Relaxed structures: P63/mmc Na3Sb(0001) on Pnma MoO3(100)

3 cells of Na3Sb(0001) on 5 of MoO3(100), with [11-20] along [011]; the film is strained by +2.8% and −4.0% in the plane and +0.5% along its normal. The learned potential PET-MAD placed the film on the substrate, for up to three pairs of terminations. DFT then relaxed up to 6 Å on each side of the interface, with the rest of the substrate held and the rest of the film rigid, and the same atoms of each slab alone.

The strained slab of P63/mmc Na3Sb(0001) alone (45 Na and 15 Sb atoms), relaxed in r2SCAN+rVV10:
60
Lattice="3.6869 3.9015 0 -11.0606 7.8029 0 0 0 35.84" pbc="T T F"
Na -0.045 0.566 7.01
Na -1.276 5.744 7.019
Na -6.189 7.039 7.011
Sb -2.116 2.604 8.441
Sb -3.354 7.797 8.432
Sb -8.269 9.101 8.427
Na 0.757 3.518 8.595
Na -4.168 4.802 8.602
Na -5.392 10.015 8.576
Na -0.046 0.522 10.083
Na -1.292 5.701 10.086
Na -6.197 7.028 10.081
Na -2.107 2.671 11.615
Na -3.331 7.884 11.606
Na -8.25 9.181 11.6
Sb -0.041 0.593 13.185
Na 0.77 3.582 13.186
Na -4.145 4.883 13.186
Sb -1.27 5.795 13.185
Sb -6.186 7.095 13.185
Na -5.374 10.085 13.186
Na -2.098 2.708 14.761
Na -3.327 7.91 14.761
Na -8.243 9.21 14.761
Na -0.048 0.541 16.345
Na -1.277 5.743 16.345
Na -6.193 7.043 16.345
Sb -2.107 2.655 17.921
Na 0.769 3.567 17.919
Na -4.147 4.867 17.919
Sb -3.336 7.857 17.921
Sb -8.252 9.158 17.921
Na -5.376 10.069 17.919
Na -0.048 0.54 19.496
Na -1.277 5.742 19.496
Na -6.193 7.042 19.496
Na -2.099 2.707 21.082
Na -3.328 7.909 21.082
Na -8.244 9.209 21.082
Sb -0.041 0.593 22.657
Na 0.77 3.582 22.658
Na -4.145 4.883 22.658
Sb -1.27 5.795 22.657
Sb -6.186 7.095 22.657
Na -5.374 10.085 22.658
Na -2.098 2.708 24.232
Na -3.327 7.91 24.232
Na -8.243 9.21 24.232
Na -0.046 0.538 25.751
Na -1.275 5.74 25.751
Na -6.191 7.041 25.751
Na 0.762 3.53 27.266
Na -4.154 4.83 27.266
Na -5.383 10.032 27.266
Sb -2.115 2.612 27.415
Sb -3.344 7.814 27.415
Sb -8.26 9.114 27.415
Na -0.046 0.545 28.83
Na -1.275 5.747 28.83
Na -6.191 7.048 28.83
